Relaxed crystal structures

PbHfS3 (R3c), relaxed in r2SCAN+rVV10:
{"group": "R3c", "cell": {"a": 6.925, "c": 17.043}, "sites": [["Pb", "6a", 0, 0, 0.285], ["Hf", "6a", 0, 0, 0.0048], ["S", "18b", 0.0828, 0.3415, 0.0799]]}

HfGeS3 (R3c), relaxed in r2SCAN+rVV10:
{"group": "R3c", "cell": {"a": 6.611, "c": 17.224}, "sites": [["Ge", "6a", 0, 0, 0.29], ["Hf", "6a", 0, 0, -0.0132], ["S", "18b", 0.0497, 0.3506, 0.0567]]}

PtHfS4 (P2/m), relaxed in r2SCAN+rVV10:
{"group": "P2/m", "cell": {"a": 5.945, "b": 3.595, "c": 5.803, "beta": 88.33}, "sites": [["Hf", "1a", 0, 0, 0], ["Pt", "1e", 0.5, 0.5, 0], ["S", "2m", 0.3516, 0, 0.237], ["S", "2n", 0.8195, 0.5, 0.2529]]}

Pb3Hf2S7 (Cmc21), relaxed in r2SCAN+rVV10:
{"group": "Cmc2_1", "cell": {"a": 24.826, "b": 6.698, "c": 7.05}, "sites": [["Pb", "4a", 0, 0.7514, 0.06], ["Pb", "8b", 0.1866, 0.7341, 0.9095], ["Hf", "8b", 0.0999, 0.2513, -0.0185], ["S", "4a", 0, 0.8419, 0.4707], ["S", "8b", 0.0801, 0.4346, 0.2965], ["S", "8b", 0.114, 0.0613, 0.6805], ["S", "8b", 0.1982, 0.3347, 0.0072]]}

Pb3Hf2S7 (Pnma), relaxed in r2SCAN+rVV10:
{"group": "Pnma", "cell": {"a": 7.025, "b": 25.117, "c": 6.706}, "sites": [["Pb", "4c", 0.8558, 0.25, 0.0053], ["Pb", "8d", 0.7042, 0.4347, 0.9802], ["Hf", "8d", 0.7775, 0.3492, 0.501], ["S", "4c", 0.2681, 0.25, 0.089], ["S", "8d", 0.0945, 0.3301, 0.6834], ["S", "8d", 0.4761, 0.3623, 0.3113], ["S", "8d", 0.8003, 0.4465, 0.5806]]}

Sr3Hf2S7 (Pnma), no spin, relaxed in r2SCAN+rVV10:
{"group": "Pnma", "cell": {"a": 7.069, "b": 24.775, "c": 6.759}, "sites": [["Sr", "4c", 0.8483, 0.25, -0.0151], ["Sr", "8d", 0.7039, 0.4353, 0.9995], ["Hf", "8d", 0.7672, 0.3495, 0.5022], ["S", "4c", 0.257, 0.25, 0.0871], ["S", "8d", 0.0731, 0.3292, 0.6945], ["S", "8d", 0.4721, 0.3635, 0.3021], ["S", "8d", 0.7858, 0.4483, 0.5719]]}

Sr3Hf2S7 (Cmc21), no spin, relaxed in r2SCAN+rVV10:
{"group": "Cmc2_1", "cell": {"a": 24.631, "b": 6.754, "c": 7.084}, "sites": [["Sr", "4a", 0, 0.7344, 0.06], ["Sr", "8b", 0.1864, 0.7513, 0.9125], ["Hf", "8b", 0.1, 0.2526, -0.0221], ["S", "4a", 0, 0.8377, 0.468], ["S", "8b", 0.0794, 0.4444, 0.2841], ["S", "8b", 0.1143, 0.0528, 0.6827], ["S", "8b", 0.1993, 0.3243, -0.0001]]}

PbHfS3 (Cmcm), relaxed in r2SCAN+rVV10:
{"group": "Cmcm", "cell": {"a": 3.719, "b": 12.622, "c": 9.633}, "sites": [["Pb", "4c", 0, 0.2724, 0.25], ["Hf", "4a", 0, 0, 0], ["S", "4c", 0, 0.9381, 0.25], ["S", "8f", 0, 0.3672, 0.5487]]}

HfSnS3 (Cmc21), relaxed in r2SCAN+rVV10:
{"group": "Cmc2_1", "cell": {"a": 3.686, "b": 12.765, "c": 9.712}, "sites": [["Sn", "4a", 0, 0.2893, 0.283], ["Hf", "4a", 0, -0.0061, -0.0123], ["S", "4a", 0, 0.9394, 0.2429], ["S", "4a", 0, 0.372, 0.5379], ["S", "4a", 0, 0.3639, 0.9451]]}

HfSnS3 (P21/c), relaxed in r2SCAN:
{"group": "P2_1/c", "cell": {"a": 6.743, "b": 9.779, "c": 7.401, "beta": 106.11}, "sites": [["Hf", "4e", -0.0017, -0.0032, 0.2379], ["Sn", "4e", 0.5826, 0.2947, 0.8944], ["S", "4e", 0.8764, 0.2481, 0.2189], ["S", "4e", 0.7397, 0.5452, 0.937], ["S", "4e", 0.7419, 0.9512, 0.9323]]}

HfSnS3 (Pnma), relaxed in r2SCAN+rVV10:
{"group": "Pnma", "cell": {"a": 9.689, "b": 3.691, "c": 12.671}, "sites": [["Hf", "4c", -0.015, 0.25, 0.2403], ["Sn", "4c", 0.2811, 0.75, 0.0357], ["S", "4c", 0.2425, 0.25, 0.186], ["S", "4c", 0.5387, 0.75, 0.1203], ["S", "4c", 0.9408, 0.75, 0.1151]]}

HfSnS3 (P21/c), relaxed in r2SCAN+rVV10:
{"group": "P2_1/c", "cell": {"a": 6.641, "b": 9.693, "c": 7.377, "beta": 106.28}, "sites": [["Hf", "4e", 0.998, 0.9965, 0.2389], ["Sn", "4e", 0.5723, 0.2921, 0.8917], ["S", "4e", 0.8741, 0.2479, 0.2183], ["S", "4e", 0.7357, 0.5464, 0.936], ["S", "4e", 0.7375, 0.95, 0.9313]]}
